Relaxed surfaces of KInO2 (R-3m)

Miller indices refer to the conventional cell with roughly a = 3.3 Å, c = 18.3 Å. A slab's termination, or an adsorbate's site, needn't be the most stable one. Unless it was free, the lattice is the bulk crystal's, which may come from another functional.

A (10-14) slab (3 In, 3 K and 6 O atoms), relaxed in r2SCAN:
12
Lattice="3.3099 0 0 0 7.2017 0 0 0 20.8337" pbc="T T F"
K 1.655 2.545 7.703
O 0 4.783 7.825
In 1.655 6.119 8.144
O 0 0.399 8.176
O 1.655 6.294 10.327
In 0 0.558 10.417
K 0 4.159 10.417
O 1.655 2.024 10.506
O 0 0.718 12.658
In 1.655 2.2 12.69
O 0 3.535 13.009
K 1.655 5.773 13.131

A (10-14) slab with CO added as an adsorbate (1 C, 6 In, 6 K and 13 O atoms), relaxed in r2SCAN with the first 14 atoms held:
26
Lattice="6.6197 0 0 0 7.2017 0 0 0 20.8337" pbc="T T F"
K 1.655 2.545 6.453
K 4.965 2.545 6.453
O 0 4.783 6.575
O 3.31 4.783 6.575
O 0 0.399 6.926
O 3.31 0.399 6.926
In 1.655 6.119 6.894
In 4.965 6.119 6.894
O 1.655 6.294 9.077
O 4.965 6.294 9.077
In 0 0.558 9.167
In 3.31 0.558 9.167
K 0 4.159 9.167
K 3.31 4.159 9.167
O 4.966 2.026 9.22
O 1.664 2.011 9.385
O 3.34 0.619 11.428
O 6.561 0.783 11.397
In 4.927 2.123 11.38
In 1.802 2.072 11.62
O 3.433 3.507 11.694
O 6.327 3.843 11.808
K 1.661 5.888 11.81
K 4.853 5.857 12.496
C 0.56 3.511 12.785
O 0.688 4.248 13.756

A (10-14) slab with CO added as an adsorbate (1 C, 6 In, 6 K and 13 O atoms), relaxed in r2SCAN with the first 14 atoms held:
26
Lattice="6.6197 0 0 0 7.2017 0 0 0 20.8337" pbc="T T F"
K 1.655 2.545 6.453
K 4.965 2.545 6.453
O 0 4.783 6.575
O 3.31 4.783 6.575
O 0 0.399 6.926
O 3.31 0.399 6.926
In 1.655 6.119 6.894
In 4.965 6.119 6.894
O 1.655 6.294 9.077
O 4.965 6.294 9.077
In 0 0.558 9.167
In 3.31 0.558 9.167
K 0 4.159 9.167
K 3.31 4.159 9.167
O 1.625 2.024 9.234
O 5.007 1.977 9.418
O 3.204 0.745 11.362
In 1.719 2.257 11.399
O 0.304 0.359 11.533
In 4.863 2.236 11.656
O 0.072 3.474 11.705
O 3.303 3.609 11.795
K 4.872 5.616 11.793
C 6.13 0.679 12.576
K 1.67 5.57 12.627
O 6.203 0.001 13.6

A (10-14) slab with CO added as an adsorbate (1 C, 6 In, 6 K and 13 O atoms), relaxed in r2SCAN with the first 14 atoms held:
26
Lattice="6.6197 0 0 0 7.2017 0 0 0 20.8337" pbc="T T F"
K 1.655 2.545 6.453
K 4.965 2.545 6.453
O 0 4.783 6.575
O 3.31 4.783 6.575
O 0 0.399 6.926
O 3.31 0.399 6.926
In 1.655 6.119 6.894
In 4.965 6.119 6.894
O 1.655 6.294 9.077
O 4.965 6.294 9.077
In 0 0.558 9.167
In 3.31 0.558 9.167
K 0 4.159 9.167
K 3.31 4.159 9.167
O 4.969 2.027 9.247
O 1.661 2.016 9.323
O 3.316 0.642 11.412
O 6.582 0.803 11.407
In 4.911 2.115 11.414
In 1.75 2.128 11.544
O 3.404 3.513 11.685
O 6.615 3.717 11.756
K 1.696 5.874 11.957
K 4.914 5.797 12.243
C 0.115 3.707 13.127
O 0.96 2.879 13.531

A (10-14) slab with CO added as an adsorbate (1 C, 6 In, 6 K and 13 O atoms), relaxed in r2SCAN with the first 14 atoms held:
26
Lattice="6.6197 0 0 0 7.2017 0 0 0 20.8337" pbc="T T F"
K 1.655 2.545 6.453
K 4.965 2.545 6.453
O 0 4.783 6.575
O 3.31 4.783 6.575
O 0 0.399 6.926
O 3.31 0.399 6.926
In 1.655 6.119 6.894
In 4.965 6.119 6.894
O 1.655 6.294 9.077
O 4.965 6.294 9.077
In 0 0.558 9.167
In 3.31 0.558 9.167
K 0 4.159 9.167
K 3.31 4.159 9.167
O 1.661 2.026 9.26
O 4.95 2.015 9.365
O 3.292 0.604 11.428
O 0.057 0.779 11.365
In 1.729 2.112 11.457
In 4.809 2.074 11.588
O 3.229 3.525 11.672
O 0.114 3.884 11.81
K 4.929 5.805 11.845
K 1.745 5.847 12.214
C 6.345 3.096 12.818
O 0.564 2.695 13.632

A (10-14) slab with CO added as an adsorbate (1 C, 6 In, 6 K and 13 O atoms), relaxed in r2SCAN with the first 14 atoms held:
26
Lattice="6.6197 0 0 0 7.2017 0 0 0 20.8337" pbc="T T F"
K 1.655 2.545 6.453
K 4.965 2.545 6.453
O 0 4.783 6.575
O 3.31 4.783 6.575
O 0 0.399 6.926
O 3.31 0.399 6.926
In 1.655 6.119 6.894
In 4.965 6.119 6.894
O 1.655 6.294 9.077
O 4.965 6.294 9.077
In 0 0.558 9.167
In 3.31 0.558 9.167
K 0 4.159 9.167
K 3.31 4.159 9.167
O 1.656 2.027 9.256
O 4.964 2.027 9.256
O 0 0.725 11.4
O 3.31 0.713 11.404
In 1.661 2.191 11.437
In 4.958 2.19 11.436
O 0 3.526 11.768
O 3.31 3.528 11.765
K 1.648 5.787 11.921
K 4.97 5.788 11.922
C 6.595 4.289 14.22
O 6.594 3.33 14.822

A (10-14) slab (6 In, 6 K and 12 O atoms), relaxed in r2SCAN with the first 14 atoms held:
24
Lattice="6.6197 0 0 0 7.2017 0 0 0 20.8337" pbc="T T F"
K 1.655 2.545 6.453
K 4.965 2.545 6.453
O 0 4.783 6.575
O 3.31 4.783 6.575
O 0 0.399 6.926
O 3.31 0.399 6.926
In 1.655 6.119 6.894
In 4.965 6.119 6.894
O 1.655 6.294 9.077
O 4.965 6.294 9.077
In 0 0.558 9.167
In 3.31 0.558 9.167
K 0 4.159 9.167
K 3.31 4.159 9.167
O 1.657 2.024 9.253
O 4.966 2.025 9.254
O 0.002 0.719 11.405
O 3.31 0.72 11.406
In 1.659 2.203 11.438
In 4.969 2.202 11.439
O 0.006 3.537 11.757
O 3.315 3.538 11.757
K 1.651 5.777 11.885
K 4.96 5.774 11.887
